Relaxed structures from a DFT study of gaseous GaF3(PMe3); name: trifluoro(trimethylphosphine)gallium

They can include metastable forms and fragments. An ion may have rearranged or come apart. Learned potentials proposed many of the starting structures.

The neutral form of GaF3(PMe3) (3 C, 3 F, 1 Ga, 9 H and 1 P atoms, singlet), relaxed in ωB97X-D3(BJ):
17
pbc="F F F"
Ga -0.285 2.015 1.041
F -1.703 1.795 2.082
F -0.535 3.088 -0.353
F 1.25 2.254 1.9
C 1.343 -0.005 -1.234
P 0.004 -0.083 -0.024
C -1.476 -0.604 -0.921
C 0.413 -1.417 1.125
H 2.274 0.27 -0.716
H 1.475 -0.967 -1.751
H 1.111 0.784 -1.964
H -1.733 0.169 -1.66
H -2.311 -0.694 -0.211
H -1.316 -1.566 -1.431
H 0.569 -2.367 0.593
H 1.326 -1.144 1.674
H -0.406 -1.528 1.85

The cation of GaF3(PMe3) (3 C, 3 F, 1 Ga, 9 H and 1 P atoms, charge +1, doublet), relaxed in ωB97X-D3(BJ):
17
pbc="F F F"
Ga -0.34 2.806 1.447
F -1.596 1.622 1.193
F -0.539 4.369 2.102
F 1.159 2.102 0.897
C 1.439 -0.408 -1.424
P 0.012 -0.309 -0.351
C -1.477 -0.951 -1.106
C 0.324 -1.052 1.244
H 2.291 0.088 -0.938
H 1.684 -1.469 -1.608
H 1.223 0.086 -2.382
H -1.656 -0.45 -2.067
H -2.328 -0.772 -0.433
H -1.361 -2.036 -1.275
H 0.508 -2.131 1.109
H 1.21 -0.585 1.698
H -0.553 -0.909 1.892

The anion of GaF3(PMe3) (3 C, 3 F, 1 Ga, 9 H and 1 P atoms, charge -1, doublet), relaxed in ωB97X-D3(BJ):
17
pbc="F F F"
Ga -1.182 2.756 -0.728
F -1.798 1.377 -1.754
F 0.636 2.677 -0.878
F -1.543 2.265 0.993
C 1.287 -0.017 1.281
P 0.644 -1.501 0.407
C -1.162 -1.251 0.636
C 0.825 -0.949 -1.336
H 2.378 0.041 1.143
H 0.83 0.913 0.91
H 1.083 -0.115 2.359
H -1.423 -1.43 1.691
H -1.709 -1.982 0.02
H -1.479 -0.235 0.356
H 0.348 0.027 -1.513
H 1.896 -0.878 -1.584
H 0.369 -1.697 -2.004

The neutral form of GaF2(PMe3) (3 C, 2 F, 1 Ga, 9 H and 1 P atoms, doublet), relaxed in ωB97X-D3(BJ):
16
pbc="F F F"
Ga -2.024 -1.576 -0.118
F -3.049 -0.261 -0.814
F -2.091 -1.503 1.691
C 0.698 0.274 -1.726
P -0.004 -0.215 -0.129
C 1.365 -0.891 0.844
C -0.485 1.321 0.694
H 1.522 0.993 -1.595
H -0.095 0.733 -2.333
H 1.071 -0.615 -2.255
H 2.176 -0.157 0.959
H 1.757 -1.795 0.355
H 0.975 -1.172 1.833
H -1.305 1.778 0.121
H -0.871 1.065 1.692
H 0.359 2.021 0.78

The cation of GaF2(PMe3) (3 C, 2 F, 1 Ga, 9 H and 1 P atoms, charge +1, singlet), relaxed in ωB97X-D3(BJ):
16
pbc="F F F"
Ga -1.944 -1.251 0.01
F -2.866 -1.309 -1.445
F -2.344 -2.029 1.495
C 0.524 0.301 -1.706
P 0.016 0.004 -0.009
C 1.3 -0.887 0.877
C -0.278 1.577 0.814
H 1.437 0.916 -1.71
H -0.276 0.827 -2.246
H 0.726 -0.655 -2.21
H 2.215 -0.275 0.9
H 1.516 -1.841 0.374
H 0.969 -1.089 1.907
H -1.055 2.146 0.281
H -0.597 1.406 1.852
H 0.657 2.159 0.814

The anion of GaF2(PMe3) (3 C, 2 F, 1 Ga, 9 H and 1 P atoms, charge -1, singlet), relaxed in ωB97X-D3(BJ):
16
pbc="F F F"
Ga -2.673 -0.836 3.492
F -2.829 0.57 2.25
F -1.135 -1.598 2.713
C 1.237 0.383 -2.088
P -0.105 -0.385 -1.072
C 0.906 -1.147 0.252
C -0.712 1.1 -0.189
H 1.916 0.998 -1.473
H 0.794 1.021 -2.871
H 1.825 -0.404 -2.586
H 1.659 -0.441 0.643
H 1.419 -2.043 -0.135
H 0.239 -1.443 1.08
H -1.25 1.756 -0.892
H -1.412 0.801 0.611
H 0.12 1.668 0.265
